Relaxed structures from a DFT study of interstitial H near the interface of Al2O3 on Al0.25Ga0.75N(0001)

They can include metastable forms and reference structures, such as a clean host or a free molecule. Learned potentials proposed many of the starting structures, and made any amorphous part.

A periodic cell (Al142Ga112H9N150O158, charge -1), relaxed in HSE06:
571
Lattice="11.037 11.47 0 -11.92 11.47 0 -0.3357 -0.4538 23.5157" pbc="T T T"
N 3.049 12.344 0.018
N 2.53 4.02 0.149
N -0.525 4.798 0.132
N -3.631 5.484 0.088
N 0.794 10.087 0.064
N -8.411 12.377 0.051
N 5.139 14.635 0.053
N -6.328 14.664 0.08
N 2.09 15.454 0.122
N -0.961 16.266 0.092
N -4.068 16.974 0.075
N 0.376 21.589 0.124
N 0.368 1.694 0.222
N 4.715 6.301 0.217
N -4.555 8.584 0.202
N 6.933 8.599 0.178
N -0.086 13.147 0.203
N -3.193 13.871 0.163
N 8.295 13.861 0.159
N 4.274 17.745 0.219
N 1.734 7.088 0.295
N -1.44 7.84 0.341
N -7.529 9.327 0.26
N 3.949 9.327 0.256
N -2.373 10.915 0.33
N 9.133 10.922 0.323
N -5.384 11.637 0.331
N 6.1 11.628 0.317
N 1.3 18.552 0.284
N -1.856 19.321 0.303
Al -6.734 12.943 0.748
Al 4.731 12.917 0.729
Ga 1.74 13.639 0.725
Ga -9.724 13.662 0.739
Ga -1.439 14.483 0.742
Ga -4.56 15.198 0.697
Ga 6.911 15.177 0.691
Ga -0.996 3.008 0.76
Ga 1.22 5.264 0.824
Ga -1.908 5.997 0.821
Ga -4.94 6.757 0.789
Ga -8.886 10.64 0.778
Ga 2.561 10.617 0.757
Ga -0.533 11.337 0.802
Ga -7.592 15.944 0.781
Ga 3.878 15.923 0.769
Ga 0.783 16.723 0.79
Ga -2.332 17.477 0.788
Ga -5.373 18.24 0.778
Al 3.052 19.041 0.848
Ga -0.955 22.827 0.833
Al 3.487 7.577 0.855
Ga 0.351 8.354 0.859
Ga -2.816 9.09 0.908
Ga 8.684 9.09 0.883
Al -5.813 9.834 0.86
Al 5.67 9.832 0.856
Al -3.636 12.191 0.886
Al 7.85 12.18 0.876
Ga -0.071 19.831 0.855
N -0.965 2.975 2.715
N 4.316 4.499 2.742
N -4.958 6.796 2.746
N 6.524 6.805 2.735
N 3.395 7.565 2.743
N 5.658 9.891 2.744
N -8.919 10.676 2.74
N 2.546 10.668 2.722
N -6.743 12.871 2.692
N 4.725 12.86 2.675
N -9.765 13.648 2.718
N 1.708 13.636 2.702
N -1.404 14.444 2.702
N -4.517 15.203 2.699
N 6.953 15.192 2.693
N 3.871 15.955 2.731
N 2.958 19.031 2.738
N 1.235 5.31 2.775
N -1.871 6.015 2.776
N 0.389 8.31 2.802
N -2.757 9.092 2.826
N 8.728 9.092 2.805
N -5.818 9.893 2.752
N -0.535 11.372 2.75
N 10.947 11.38 2.771
N -3.678 12.156 2.767
N 7.799 12.151 2.757
N 0.798 16.773 2.751
N -2.303 17.49 2.751
N -0.046 19.782 2.798
Ga -7.608 9.367 3.349
Ga 3.865 9.371 3.347
Al -5.417 11.655 3.343
Al 6.059 11.653 3.334
Al -8.473 12.409 3.345
Al 2.996 12.4 3.336
Ga -6.277 14.672 3.325
Ga 5.192 14.66 3.32
Ga 2.103 15.445 3.34
Ga 0.367 1.708 3.362
Ga 2.55 3.985 3.352
Ga -0.533 4.751 3.388
Ga -3.652 5.5 3.361
Ga 4.755 6.291 3.355
Al 1.679 7.051 3.382
Ga -1.414 7.808 3.388
Ga -4.53 8.579 3.408
Ga 6.956 8.583 3.397
Ga 0.803 10.12 3.399
Ga -2.318 10.892 3.395
Ga 9.162 10.89 3.39
Ga -0.081 13.17 3.351
Ga 8.291 13.944 3.351
Ga -3.182 13.95 3.353
Ga -0.97 16.221 3.371
Ga -4.082 16.981 3.351
Ga 4.308 17.75 3.352
Al 1.241 18.514 3.369
Ga -1.849 19.278 3.375
Ga 0.372 21.591 3.397
N -5.398 11.651 5.246
N 6.075 11.652 5.236
N 0.312 1.731 5.318
N -2.7 2.479 5.311
N 2.544 3.986 5.304
N -0.554 4.713 5.346
N -3.671 5.545 5.316
N -6.687 6.313 5.312
N 4.795 6.322 5.313
N 1.663 7.042 5.281
N -1.446 7.841 5.339
N 6.986 8.568 5.349
N -7.638 9.389 5.301
N 3.836 9.393 5.299
N -10.653 10.132 5.343
N 0.821 10.132 5.346
N 9.169 10.843 5.343
N -8.513 12.375 5.262
N 2.958 12.37 5.256
N -0.132 13.194 5.312
N -3.137 13.949 5.316
N -6.274 14.691 5.285
N 5.198 14.684 5.281
N 2.098 15.447 5.295
N -0.994 16.179 5.333
N -4.108 17.02 5.307
N 1.223 18.506 5.269
N -1.887 19.311 5.327
N -4.493 8.563 5.361
N -2.308 10.842 5.35
Ga 2.098 2.201 5.943
Al -0.98 2.965 5.943
Ga -4.07 3.734 5.916
Ga 4.321 4.514 5.891
Ga -1.879 6.03 5.923
Al -4.953 6.806 5.91
Al 6.532 6.811 5.905
Ga -8.05 7.583 5.911
Ga 3.428 7.588 5.916
Ga 0.344 8.333 5.939
Al -2.748 9.089 5.932
Al 8.731 9.088 5.921
Ga -5.848 9.872 5.917
Ga 5.63 9.873 5.908
Al -8.925 10.636 5.919
Al 2.547 10.637 5.925
Ga -3.635 12.155 5.928
Ga 7.839 12.155 5.917
Ga -6.741 12.905 5.901
Ga 4.728 12.901 5.9
Ga 1.651 13.666 5.947
Al -1.416 14.433 5.946
Ga -4.503 15.21 5.915
Ga 3.872 15.976 5.891
Ga 0.779 16.725 5.944
Ga -2.315 17.497 5.915
Ga -0.095 19.8 5.925
Ga -0.091 -0.075 5.952
Ga 1.221 5.26 5.952
Ga -0.534 11.395 5.964
N 4.271 4.505 7.832
N -4.951 6.809 7.799
N 6.535 6.814 7.792
N -2.73 9.104 7.829
N 8.746 9.104 7.814
N -8.908 10.615 7.819
N 2.561 10.615 7.826
N 3.819 15.969 7.835
N -0.061 -0.039 7.909
N 2.06 2.239 7.917
N -0.988 2.917 7.852
N -4.05 3.704 7.869
N 1.249 5.234 7.928
N -1.866 6.018 7.864
N -8.047 7.627 7.862
N 3.431 7.63 7.869
N 0.345 8.321 7.888
N -5.896 9.882 7.866
N 5.581 9.884 7.856
N -0.503 11.425 7.923
N -3.639 12.182 7.889
N 7.834 12.185 7.875
N -6.758 12.922 7.853
N 4.71 12.92 7.852
N 1.611 13.706 7.927
N -1.421 14.381 7.858
N -4.481 15.178 7.868
N 0.806 16.701 7.916
N -2.302 17.482 7.855
N -0.097 19.791 7.871
Ga -6.728 6.301 8.415
Ga 4.761 6.308 8.412
Ga -4.521 8.621 8.437
Ga 6.956 8.625 8.433
Ga -6.291 14.713 8.436
Ga 5.176 14.709 8.441
Al 0.328 1.707 8.521
Al -2.736 2.456 8.454
Al 2.573 3.981 8.476
Ga -0.575 4.728 8.502
Ga -3.643 5.525 8.465
Ga 1.678 7.061 8.508
Ga -1.425 7.799 8.505
Al -7.625 9.381 8.467
Al 3.853 9.387 8.466
Ga -10.67 10.102 8.512
Ga 0.804 10.101 8.537
Ga -2.288 10.891 8.501
Ga 9.186 10.893 8.476
Ga -5.422 11.667 8.508
Ga 6.053 11.669 8.499
Ga -8.524 12.401 8.502
Ga 2.945 12.4 8.516
Al -0.115 13.166 8.549
Al -3.17 13.928 8.46
Al 2.119 15.45 8.489
Ga -1.01 16.195 8.509
Ga -4.078 17 8.466
Ga 1.235 18.526 8.493
Ga -1.869 19.267 8.486
N -2.708 2.479 10.337
N -6.719 6.279 10.336
N 4.773 6.291 10.33
N -3.143 13.95 10.342
N 2.653 3.994 10.388
N -3.673 5.537 10.413
N -4.546 8.698 10.37
N 6.93 8.709 10.367
N -7.632 9.415 10.367
N 3.848 9.425 10.362
N -2.271 10.885 10.448
N 9.203 10.894 10.417
N -6.315 14.748 10.37
N 5.15 14.743 10.378
N 2.193 15.468 10.402
N -4.11 17.014 10.413
N -1.874 19.235 10.424
N 0.301 1.715 10.462
N -0.606 4.712 10.473
N 1.693 7.036 10.482
N -1.422 7.764 10.451
N 0.842 10.047 10.501
N -10.632 10.062 10.47
N -5.465 11.678 10.476
N 6.012 11.685 10.46
N -8.555 12.376 10.469
N 2.911 12.373 10.487
N -0.145 13.155 10.502
N -1.041 16.176 10.478
N 1.248 18.511 10.452
Ga -4.085 3.718 10.918
Ga 1.232 5.208 10.892
Ga -4.983 6.864 10.95
Ga -4.515 15.195 10.918
Ga 0.786 16.701 10.931
Al -1.028 2.948 11.034
Al 4.388 4.574 10.978
Ga 6.508 6.876 10.965
Ga -7.998 7.594 10.977
Ga 3.497 7.606 10.969
Ga -2.739 9.108 10.999
Ga 8.742 9.114 10.977
Al -5.891 9.902 10.988
Al 5.586 9.918 10.988
Ga 7.836 12.164 11.045
Ga -6.802 12.996 11.03
Ga 4.669 12.987 11.033
Al 3.929 16.033 10.993
Ga 2.082 2.244 11.052
Ga 0.334 8.259 11.146
Al -8.932 10.615 11.095
Al 2.543 10.607 11.109
Ga -11.985 11.329 11.104
Ga -3.639 12.168 11.052
Ga 1.629 13.72 11.087
Al -1.463 14.413 11.053
Ga -0.11 19.734 11.096
Ga -1.948 6.016 11.17
Ga -0.508 11.288 11.187
Ga -2.378 17.485 11.173
H -3.583 12.209 12.591
H 7.884 12.185 12.585
O 1.15 4.988 12.72
O -4.892 7.33 12.715
O 6.629 7.366 12.725
O -6.157 9.862 12.728
O 5.319 9.923 12.727
O -4.592 14.832 12.748
O 6.882 14.826 12.748
O -7.17 16.252 12.737
O -7.642 7.436 12.784
O 3.891 7.487 12.766
O -2.426 8.944 12.82
O -7.193 13.528 12.839
O 4.276 16.203 12.76
O 0.69 16.578 12.757
O -2.839 20.45 12.8
O -1.083 2.987 12.859
O -8.877 10.83 12.889
O 2.568 10.775 12.905
O -11.734 10.872 12.908
O 4.281 13.471 12.856
O -1.523 14.465 12.873
O 1.862 2.426 12.978
O -2.489 6.105 13.003
O 0.22 7.863 13.041
O -0.26 10.706 12.989
O 1.423 13.967 12.998
O -2.902 17.567 12.999
O -0.241 19.407 12.965
Al -3.341 7.636 13.555
Al 5.239 14.832 13.636
Al -6.228 14.871 13.624
Al -3.721 19.119 13.569
Al -2.729 2.847 13.745
Al 0.497 3.563 13.672
Al -6.182 8.243 13.693
Al 5.335 8.306 13.694
Al -3.171 14.291 13.738
Al 0.039 15.139 13.706
Al 3.997 6.046 13.793
Al 0.83 6.369 13.786
Al -7.32 10.686 13.822
Al 4.144 10.746 13.838
Al 3.517 17.463 13.821
Al -1.295 20.811 13.794
Al 0.35 17.955 13.905
Al -0.926 9.171 13.952
Al 2.856 13.633 13.994
Al -8.598 13.681 13.976
Al -10.34 11.291 14.132
Al 1.119 11.12 14.194
O -0.376 5.353 14.592
O 2.409 6.183 14.638
O -3.259 12.725 14.625
O 8.255 12.75 14.62
O -0.813 16.746 14.618
O -4.532 8.539 14.75
O 1.98 17.545 14.723
Al -2.155 5.7 14.791
O 6.958 8.572 14.754
O -6.419 11.843 14.801
O 5.112 11.859 14.827
O -7.785 15.057 14.83
Al -2.612 17.136 14.814
O -6.369 6.743 14.892
O 5.104 6.792 14.905
O -7.284 9.256 14.856
O 4.234 9.311 14.863
O 3.721 14.966 14.867
O 0.275 21.228 14.937
O 0.411 0.867 15.036
O -2.45 3.949 15.049
O -1.894 7.588 14.986
O 2.662 12.133 14.983
O -8.868 12.233 14.99
O -2.945 15.391 15.046
O -2.463 19.003 15.01
O 0.719 9.612 15.124
O -2.037 10.167 15.112
O 9.501 10.197 15.067
O -0.021 12.219 15.08
O -5.272 14.356 15.088
O 6.261 14.366 15.084
Al -1.781 11.885 15.26
Al 9.723 11.924 15.269
H -0.001 18.846 15.297
O 0.859 3.376 15.405
Al -4.915 12.527 15.439
Al 6.617 12.541 15.435
O 0.389 14.768 15.422
O -3.959 5.836 15.536
O -4.438 17.287 15.579
Al -3.51 9.528 15.845
Al 8.04 9.525 15.813
Al -4.99 7.216 16.001
Al 6.504 7.24 16.005
Al -3.965 4.122 16.186
Al -4.448 15.574 16.194
Al 0.364 20.094 16.219
Al -0.117 4.75 16.329
Al -7.457 12.214 16.345
Al 2.357 6.358 16.41
O -4.262 10.984 16.408
O 7.324 11.008 16.395
Al 4.09 12.203 16.363
Al -0.577 16.132 16.363
Al 1.891 17.716 16.491
Al 0.565 1.941 16.564
Al -7.521 8.995 16.554
Al 4.025 9.024 16.551
Al 0.076 13.345 16.568
Al -7.578 15.345 16.58
Al 3.938 15.288 16.61
O 2.509 8.105 16.727
O -1.152 1.272 16.8
O -1.734 5.69 16.83
O 0.735 6.166 16.846
Al 0.96 9.081 16.78
O -1.645 12.686 16.793
O -2.167 17.102 16.788
O 1.988 19.53 16.757
Al -1.854 7.468 16.905
Al -2.349 18.881 16.928
O -3.517 8.152 16.976
O 7.956 8.196 17.004
O -5.819 12.776 17.024
O 5.736 12.779 17.041
O -8.116 13.757 17.122
O 0.352 17.368 17.118
O -6.215 7.905 17.207
O 5.296 7.938 17.22
O -7.604 10.637 17.249
O 3.387 13.696 17.158
O 5.518 15.842 17.245
O -6.006 15.866 17.245
O -1.097 20.185 17.218
O 3.267 5.133 17.288
O -0.704 8.771 17.317
O 3.968 10.648 17.309
O 2.892 16.542 17.335
O -0.203 3.42 17.553
O -0.698 14.793 17.566
O -2.973 3.69 17.671
O -3.45 15.132 17.672
Al -4.854 11.707 17.946
Al 6.76 11.733 17.924
Al -1.851 2.379 17.963
O -10.396 12.837 18.019
O 1.034 12.757 18.013
Al -2.351 13.794 17.961
O 1.543 9.785 18.361
Al -2.391 5.234 18.567
O -3.496 12.518 18.646
Al -2.838 16.66 18.563
O 8.073 12.554 18.661
Al 2.855 13.677 18.846
Al -8.643 13.754 18.808
O -2.222 18.471 18.806
O -1.761 7.115 18.881
Al -6.378 7.517 18.943
Al 5.069 7.589 18.945
O -9.538 9.956 18.851
Al -1.529 20.73 18.876
Al -1.252 9.17 19.005
O -5.707 10.646 19.067
O 5.949 10.665 19.076
Al 1.042 11.353 19.109
Al -6.037 16.019 19.055
Al 5.473 15.97 19.066
O -1 22.414 19.134
O 2.109 3.627 19.224
O 8.767 9.995 19.188
Al -7.693 10.463 19.175
Al 4.116 10.559 19.221
O -0.674 10.882 19.215
Al -10.344 11.469 19.199
O 1.674 15.011 19.235
Al 0.292 3.37 19.338
Al 2.928 5.244 19.255
O 4.648 5.93 19.308
O 3.74 8.732 19.273
O -2.855 9.989 19.257
Al -0.172 14.755 19.334
Al 2.505 16.649 19.273
O 4.252 17.326 19.338
O 1.674 6.573 19.354
O -7.698 8.566 19.354
O 1.291 17.982 19.442
O -0.904 2.064 19.488
O -0.828 4.844 19.5
Al 1.937 8.371 19.531
O 2.963 11.965 19.477
O -1.416 13.48 19.496
O 4.377 14.614 19.549
O -7.145 14.695 19.548
O -1.279 16.239 19.52
O -3.932 5.088 19.592
Al -2.135 11.812 19.57
Al 9.453 11.851 19.554
O -8.516 12.133 19.565
O -4.398 16.561 19.584
Al -0.601 17.992 19.61
Al 1.516 19.795 19.596
Al -0.189 6.573 19.709
Al -4.467 9.614 19.74
Al 7.184 9.562 19.684
O -4.969 7.977 19.823
O 6.506 7.998 19.802
O -0.321 19.828 19.803
O 0.106 8.422 19.979
O 1.138 11.108 21.018
O -10.399 11.252 21.145
O 0.555 3.538 21.23
O 3.032 5.078 21.192
O -7.602 10.502 21.191
O 4.003 10.522 21.199
O 6.286 13.441 21.246
O -5.22 13.487 21.246
O 0.103 14.933 21.222
O 2.632 16.45 21.195
O 2.048 8.588 21.35
O -2.676 11.976 21.302
O 8.888 11.985 21.283
O -9.509 8.567 21.423
O 2.974 13.64 21.434
Al -6.703 14.345 21.434
Al 4.796 14.298 21.438
O -6.132 16.163 21.447
O -1.086 17.743 21.411
O -2.534 3.75 21.492
Al -3.883 5.026 21.531
O -0.673 6.279 21.471
O 7.313 9.644 21.462
O -4.306 9.672 21.516
Al 2.743 11.822 21.541
O -8.493 13.732 21.516
O -2.993 15.227 21.485
O 5.368 16.113 21.452
Al -4.327 16.511 21.515
O -3.47 6.822 21.629
O -6.661 7.53 21.645
O 4.838 7.565 21.602
O -1.488 9.18 21.632
Al 0.459 9.506 21.627
Al -8.732 11.894 21.567
O -3.874 18.309 21.601
O -1.807 20.677 21.626
Al -0.883 4.458 21.73
Al 6.649 7.987 21.744
Al 1.797 14.986 21.749
Al -1.322 15.924 21.661
Al 0.063 21.079 21.71
Al 2.243 3.588 21.78
Al -4.87 7.972 21.762
Al -3.6 13.505 21.78
Al 7.908 13.487 21.776
Al 4.469 5.825 21.865
Al -7.843 8.895 21.893
Al 3.674 8.916 21.902
Al 4.04 17.252 21.862
Al -1.865 7.446 22.03
Al -2.776 10.372 22.023
Al 8.802 10.382 22.017
Al -2.244 18.925 21.981
H 0.043 1.203 22.719
H -0.427 12.676 22.699
H 1.37 6.653 22.791
H -5.696 11.164 22.823
H 5.789 11.162 22.809
H 0.93 18.138 22.78
